Relaxed structures: amorphous SiO2/HfO2 with an oxide layer of 50% Ho and 50% Zr

Each slab has the added oxide between SiO2 below and HfO2 above. Learned potentials melted, quenched and relaxed it. DFT then relaxed only its middle, for up to 12 steps.

A slab (Hf24Ho4O110Si24Zr4), relaxed in r2SCAN:
166
Lattice="10.5 0 0 0 10.5 0 0 0 29" pbc="T T F"
O 8.124 0.929 5.124
O 9.106 3.44 5.324
O 7.974 6.078 5.268
O 7.489 8.835 5.341
O 5.513 0.102 5.437
O 0.269 1.223 5.396
Si 9.298 1.867 5.762
Si 7.098 10.354 5.785
O 2.879 0.58 5.936
O 4.642 2.486 6.029
Si 8.251 4.642 6.046
Si 7.268 7.373 6.021
O 5.643 7.14 6.061
O 6.774 4.021 6.246
O 1.047 9.253 6.2
Si 1.318 0.357 6.316
Si 4.408 0.924 6.32
O 4.247 4.987 6.283
O 2.831 7.26 6.38
Si 5.257 3.793 6.715
Si 4.265 6.544 6.703
Si 1.547 7.996 7.107
O 7.22 0.104 7.397
O 9.171 1.807 7.382
O 9.016 5.047 7.436
O 0.276 7.023 7.389
O 8.074 7.434 7.455
O 4.71 0.629 7.91
O 1.049 0.831 7.853
Si 9.333 6.546 8.009
O 5.75 8.758 8.214
O 5.366 3.629 8.328
O 4.401 6.579 8.325
Si 10.263 1.562 8.534
O 2.059 8.61 8.514
Si 6.03 10.327 8.451
O 2.837 3.448 8.887
O 0.199 3.038 9.037
Si 5.142 7.686 9.249
Si 4.325 3.525 9.56
O 9.366 6.677 9.606
O 2.833 0.286 9.745
O 9.788 0.686 9.825
Si 1.502 3.505 9.829
O 6.409 0.177 9.928
Si 2.661 9.187 9.871
O 4.092 8.486 10.195
O 6.258 7.171 10.296
O 4.435 2.182 10.547
O 1.265 4.953 10.464
O 4.403 4.777 10.582
Si 3.049 1.382 10.901
O 1.834 2.435 11.016
Si 9.379 7.31 11.091
O 9.209 8.919 11.057
O 1.804 8.934 11.197
Si 9.566 0.005 11.292
O 0.241 6.905 11.847
Si 6.549 7.074 11.901
Ho 6.195 10.464 11.929
Si 1.19 5.574 11.968
O 8.14 6.62 11.955
O 8.3 0.675 12.079
Si 4.181 5.14 12.165
O 0.358 0.186 12.282
O 3.1 0.505 12.288
O 2.752 5.939 12.368
Si 1.788 9.903 12.527
O 5.487 6.042 12.559
O 6.418 8.48 12.705
O 4.156 3.782 13.008
O 0.425 4.672 13.032
O 6.162 1.248 13.691
O 2.006 9.118 13.856
Zr 8.165 1.488 14.171
O 8.39 3.541 14.303
Zr 9.446 5.344 14.309
Zr 4.658 2.484 14.398
O 8.513 10.121 14.777
O 8.174 6.851 14.924
Ho 6.947 8.62 15.131
O 0.281 6.59 15.153
Ho 2.186 7.486 15.23
O 3.107 1.877 15.253
O 3.75 6.047 15.497
O 5.772 3.601 15.593
O 4.854 8.954 15.786
O 0.441 1.579 16.014
O 7.911 1.712 16.136
O 9.289 4.904 16.341
Hf 7.722 3.689 16.519
Ho 9.492 0.17 16.848
Hf 4.733 5.011 16.754
Hf 9.39 7.052 16.786
Zr 2.047 1.839 17.018
O 7.783 8.54 17.101
O 2.49 8.556 17.081
O 10.433 8.738 17.054
Si 3.967 9.235 17.083
O 6.678 5.265 17.394
O 3.733 0.31 17.503
O 3.739 3.362 17.455
O 0.583 6.537 18.014
O 0.882 0.384 18.348
O 1.023 3.206 18.492
O 7.888 3.263 18.492
O 4.605 8.656 18.488
O 8.095 0.172 18.582
O 4.274 5.571 18.615
O 8.643 6.82 18.668
Hf 1.089 8.553 18.827
Hf 7.764 8.633 19.178
O 5.577 1.789 19.427
Hf 4.244 3.405 19.414
Hf 0.924 5.195 19.424
Hf 7.629 5.289 19.427
Hf 4.343 0.142 19.537
Hf 7.669 1.637 19.742
O 3.004 1.772 19.68
O 2.246 7.043 19.753
O 6.394 7.045 19.794
Hf 4.316 7.068 19.837
Hf 0.887 1.652 19.868
O 9.73 8.954 19.908
O 6.004 4.258 20.146
O 9.581 4.73 20.073
O 2.593 9.597 20.057
O 6.154 9.728 20.135
O 2.614 4.332 20.184
O 9.535 1.943 20.285
O 0.837 0.42 21.695
O 4.337 0.427 21.691
O 7.837 0.427 21.693
O 0.841 5.67 21.698
O 4.338 5.678 21.696
O 7.836 5.679 21.699
O 0.839 3.144 21.889
O 4.338 3.152 21.892
O 7.841 3.153 21.887
O 0.837 8.393 21.88
O 4.338 8.4 21.893
O 7.837 8.4 21.892
Hf 2.588 4.265 22.181
Hf 6.089 4.269 22.177
Hf 9.591 4.267 22.18
Hf 2.587 9.514 22.173
Hf 6.087 9.517 22.179
Hf 9.588 9.516 22.174
Hf 0.837 1.676 23.28
Hf 4.337 1.679 23.277
Hf 7.838 1.683 23.276
Hf 0.838 6.931 23.278
Hf 4.337 6.929 23.282
Hf 7.837 6.932 23.283
O 2.586 0.384 23.645
O 6.085 0.389 23.648
O 9.586 0.386 23.647
O 2.586 2.826 23.709
O 6.09 2.829 23.701
O 9.588 2.828 23.706
O 2.59 5.636 23.652
O 6.086 5.638 23.651
O 9.588 5.638 23.651
O 2.583 8.079 23.704
O 6.088 8.08 23.71
O 9.591 8.081 23.703

A slab (Hf24Ho4O110Si24Zr4), relaxed in r2SCAN:
166
Lattice="10.5 0 0 0 10.5 0 0 0 29" pbc="T T F"
O 7.371 4.934 5.182
O 4.651 5.591 5.154
O 1.428 1.684 5.429
O 9.384 2.866 5.424
O 2.756 3.813 5.39
O 6.246 7.569 5.368
O 9.777 0.232 5.693
Si 6.162 5.963 5.671
O 4.251 1.66 5.856
Si 10.389 1.69 5.997
O 6.855 2.518 6.033
Si 8.045 3.649 6.01
Si 3.29 5.213 5.973
O 2.093 6.323 5.985
O 6.211 10.37 5.995
Si 2.782 2.344 6.078
O 8.3 8.687 6.142
O 0.492 8.458 6.332
Si 6.706 8.83 6.314
Si 5.757 1.38 6.469
Si 9.676 9.382 6.577
Si 1.117 7.121 7.023
O 6.214 5.723 7.276
O 8.59 4.231 7.45
O 3.717 4.89 7.503
O 10.267 6.33 7.509
O 10.495 1.789 7.629
O 2.528 2.356 7.697
O 6.161 8.542 7.811
O 5.701 1.542 8.082
O 9.468 9.701 8.148
O 0.676 4.146 8.314
Si 9.78 4.975 8.275
Si 5.046 5.304 8.308
O 2.06 7.514 8.294
Si 1.121 2.605 8.47
O 1.469 9.976 9.012
O 5.571 4.003 9.079
Si 5.422 8.183 9.216
O 4.945 6.606 9.282
O 4.005 9.004 9.305
Si 6.027 2.469 9.389
Si 2.423 8.677 9.388
Si 10.368 10.021 9.372
O 9.118 5.195 9.704
O 9.655 0.866 9.832
O 7.603 2.386 9.886
O 1.237 2.285 10.074
O 6.435 8.575 10.435
O 10.113 8.95 10.537
Si 8.523 1.413 10.821
O 5.221 2.263 10.775
O 2.034 8.326 10.956
O 6.817 5.117 11.239
Si 8.426 5.39 11.15
O 7.54 0.303 11.461
O 8.841 6.904 11.537
Si 0.736 1.758 11.557
Si 0.775 9.098 11.672
O 1.077 0.182 11.793
Si 6.798 9.394 11.811
O 9.619 1.988 11.919
Zr 5.384 3.854 11.973
O 9.161 4.488 12.253
O 5.355 9.68 12.498
O 1.622 2.508 12.678
O 3.298 4.509 12.68
O 4.089 7.278 12.753
Si 9.07 7.636 12.947
O 7.788 8.68 12.918
O 0.023 8.495 12.985
O 6.707 3.49 13.349
O 4.363 2.425 13.351
Si 4.33 8.77 13.38
Si 2.89 3.081 13.494
O 2.888 9.451 13.668
Hf 3.086 6.117 13.955
Zr 8.661 4.284 14.158
O 9.148 6.621 14.193
O 5.075 8.433 14.793
Zr 5.963 2.101 14.855
O 1.668 7.127 14.897
O 2.449 3.395 15.025
O 0.549 0.775 15.239
O 8.149 2.526 15.231
O 4.362 5.52 15.212
O 6.777 0.306 15.258
Zr 1.659 9.352 15.334
O 10.336 4.174 15.375
O 7.577 5.143 15.601
O 4.364 1.226 15.716
Ho 8.885 0.508 15.922
Ho 6.088 6.683 15.914
Ho 0.051 6.294 16.171
Hf 0.887 2.506 16.28
Hf 5.045 9.976 16.274
O 10.463 8.668 16.439
O 5.972 3.244 16.49
O 3.129 9.281 16.511
O 6.644 8.567 16.876
Hf 7.938 3.623 17.127
Ho 3.943 3.991 17.114
O 9.58 2.319 17.246
O 1.663 5.598 17.524
O 5.258 5.792 17.69
O 1.139 0.414 17.82
O 2.132 2.774 17.801
O 8.9 5.344 17.818
O 8.757 0.004 18.035
O 5.591 0.127 18.114
Hf 0.083 9.312 18.436
Hf 7.117 9.279 18.672
O 7.451 2.666 18.859
O 4.625 3.154 18.979
O 8.893 8.094 18.986
O 1.39 8.023 19.079
Hf 1.701 1.495 19.434
Hf 1.746 6.169 19.395
Hf 5.318 1.497 19.609
Hf 8.969 1.544 19.571
Hf 5.379 6.109 19.619
Hf 8.793 6.226 19.595
O 6.082 7.891 19.555
O 0.088 2.603 19.806
O 3.53 0.641 20.025
O 0.058 0.044 20.105
O 7.109 5.272 20.115
O 0.035 5.468 20.114
O 3.512 5.539 20.076
O 7.141 0.28 20.154
O 1.813 1.387 21.769
O 5.307 1.385 21.763
O 8.816 1.388 21.761
O 1.813 6.635 21.765
O 5.31 6.636 21.765
O 8.814 6.639 21.762
O 1.811 4.113 21.959
O 5.308 4.115 21.954
O 8.81 4.117 21.955
O 1.813 9.362 21.957
O 5.309 9.364 21.961
O 8.813 9.368 21.957
Hf 0.06 5.233 22.248
Hf 3.559 5.234 22.25
Hf 7.059 5.234 22.248
Hf 0.064 10.484 22.25
Hf 7.061 10.482 22.248
Hf 3.561 10.483 22.254
Hf 5.309 2.648 23.344
Hf 8.81 2.647 23.343
Hf 1.811 7.898 23.348
Hf 5.311 7.897 23.349
Hf 8.812 7.9 23.345
Hf 1.81 2.649 23.35
O 0.061 1.359 23.72
O 3.562 1.36 23.723
O 7.062 1.358 23.714
O 0.061 6.61 23.717
O 3.56 6.609 23.72
O 7.062 6.609 23.717
O 0.058 3.8 23.774
O 3.561 3.801 23.776
O 7.058 3.798 23.77
O 3.559 9.05 23.781
O 7.061 9.049 23.774
O 0.061 9.052 23.774

A slab (Hf24Ho4O110Si24Zr4), relaxed in r2SCAN:
166
Lattice="10.5 0 0 0 10.5 0 0 0 29" pbc="T T F"
O 0.847 8.879 5.136
O 0.932 1.259 5.351
O 0.265 6.257 5.463
O 2.784 7.264 5.478
Si 1.23 7.497 5.906
Si 0.783 10.255 5.987
O 1.045 3.868 6.056
O 8.918 4.305 6.125
O 5.348 8.243 6.088
O 4.71 5.647 6.216
Si 4.135 7.156 6.335
Si 10.377 4.962 6.37
Si 1.398 2.364 6.481
O 9.794 10.191 6.583
O 8.168 1.87 6.707
O 2.973 2.084 6.782
O 4.761 0.127 6.872
O 6.418 3.913 6.903
O 2.071 10.156 7.005
Si 7.937 3.423 7.08
O 7.31 9.97 7.088
Si 5.804 9.42 7.156
Si 8.584 0.428 7.33
Si 3.33 0.616 7.412
Si 5.347 4.935 7.531
O 1.03 7.616 7.535
O 0.608 2.029 7.861
O 10.328 5.417 7.932
O 3.703 7.353 7.894
O 4.253 4.157 8.441
O 5.888 6.121 8.554
O 8.192 3.64 8.653
Si 0.256 6.779 8.7
O 5.713 8.797 8.66
O 9.165 0.664 8.852
O 3.46 0.611 9.019
Si 4.938 7.411 8.95
Si 10.392 1.677 9.273
O 9.545 7.59 9.453
O 1.284 6.244 9.904
O 10.096 3.098 9.997
Si 4.04 3.723 9.982
Si 8.716 3.964 10.117
O 2.413 3.828 10.23
O 0.824 0.926 10.348
O 4.76 2.312 10.313
Si 4.23 0.778 10.438
O 8.472 5.536 10.477
O 4.632 7.587 10.511
Si 8.613 7.145 10.758
O 5.377 10.185 10.822
O 7.21 7.996 10.948
Si 1.557 5.031 10.959
O 4.69 4.754 11.072
O 7.84 3.132 11.183
Si 5.668 8.607 11.31
O 3.114 0.758 11.605
O 0.179 4.699 11.74
Si 1.523 0.982 11.805
O 9.474 7.379 12.132
O 2.497 5.26 12.361
Si 4.137 4.772 12.595
O 1.217 2.298 12.74
Si 7.512 3.346 12.727
O 1.002 10.254 12.694
O 5.225 8.508 12.826
O 6.625 4.621 13.028
O 6.79 1.972 13.228
O 4.042 3.287 13.271
Zr 0.452 3.929 13.543
O 8.87 3.417 13.699
O 4.439 5.927 13.691
Si 9.764 7.226 13.722
O 0.435 6.129 14.029
O 6.946 9.93 14.074
Si 6.864 0.986 14.473
O 8.349 7.023 14.511
O 10.259 8.595 14.511
Ho 4.713 9.401 14.643
Zr 1.422 10.025 14.582
O 3.104 0.712 14.745
Ho 6.407 5.886 14.708
Ho 2.546 6.357 14.654
O 2.723 8.444 14.801
Hf 3.759 2.651 15.088
O 2.201 4.089 15.19
O 5.535 1.111 15.439
O 8.161 1.188 15.398
Ho 8.291 9.046 15.505
O 10.277 4.035 15.569
O 5.103 4.091 15.648
O 0.307 0.668 15.735
O 5.945 7.847 15.726
Zr 8.546 3.15 15.846
O 7.463 4.793 16.37
O 2.089 6.274 17.004
Zr 1.052 4.401 17.057
O 4.4 2.43 17.446
O 1.762 2.462 17.374
O 7.018 2.453 17.427
O 9.645 9.221 17.39
O 4.479 9.586 17.434
O 7.05 9.647 17.368
O 9.624 2.506 17.505
O 1.69 9.504 17.488
Hf 5.753 4.133 17.559
O 10.083 5.983 17.558
O 4.903 6.062 17.603
Hf 0.561 0.815 17.677
Hf 5.749 7.945 17.703
Hf 5.783 0.791 17.75
Hf 0.637 7.755 17.862
O 7.433 7.525 18.735
O 2.124 4.41 18.905
Hf 3.099 2.542 19.011
O 7.305 4.384 19.019
Hf 8.692 5.856 19.039
Hf 3.335 6.017 18.953
Hf 8.429 9.508 18.984
Hf 3.13 9.563 19.001
Hf 8.374 2.544 19.081
O 7.251 0.749 19.249
O 2.034 0.79 19.239
O 2.09 7.68 19.238
O 9.784 0.659 19.376
O 4.567 0.764 19.436
O 4.571 4.204 19.417
O 9.787 4.175 19.546
O 9.876 7.764 19.499
O 4.585 7.856 19.451
O 3.429 2.497 21.12
O 8.676 2.496 21.117
O 3.424 5.989 21.122
O 8.673 5.989 21.124
O 3.427 9.488 21.124
O 8.675 9.486 21.122
O 0.701 2.492 21.317
O 5.952 2.491 21.312
O 0.699 5.991 21.326
O 5.95 5.99 21.32
O 0.701 9.488 21.32
O 5.951 9.489 21.317
Hf 4.839 0.741 21.606
Hf 10.089 0.741 21.604
Hf 4.835 4.24 21.605
Hf 10.086 4.24 21.609
Hf 4.836 7.738 21.607
Hf 10.086 7.74 21.613
Hf 2.173 2.491 22.704
Hf 7.423 2.491 22.701
Hf 2.172 5.989 22.709
Hf 7.421 5.989 22.707
Hf 2.172 9.489 22.708
Hf 7.421 9.489 22.705
O 1.026 0.741 23.131
O 3.466 0.742 23.076
O 6.276 0.742 23.13
O 8.715 0.743 23.071
O 1.024 4.239 23.136
O 3.464 4.24 23.079
O 6.274 4.239 23.13
O 8.715 4.239 23.081
O 1.023 7.742 23.14
O 3.463 7.739 23.077
O 6.273 7.741 23.133
O 8.713 7.74 23.082
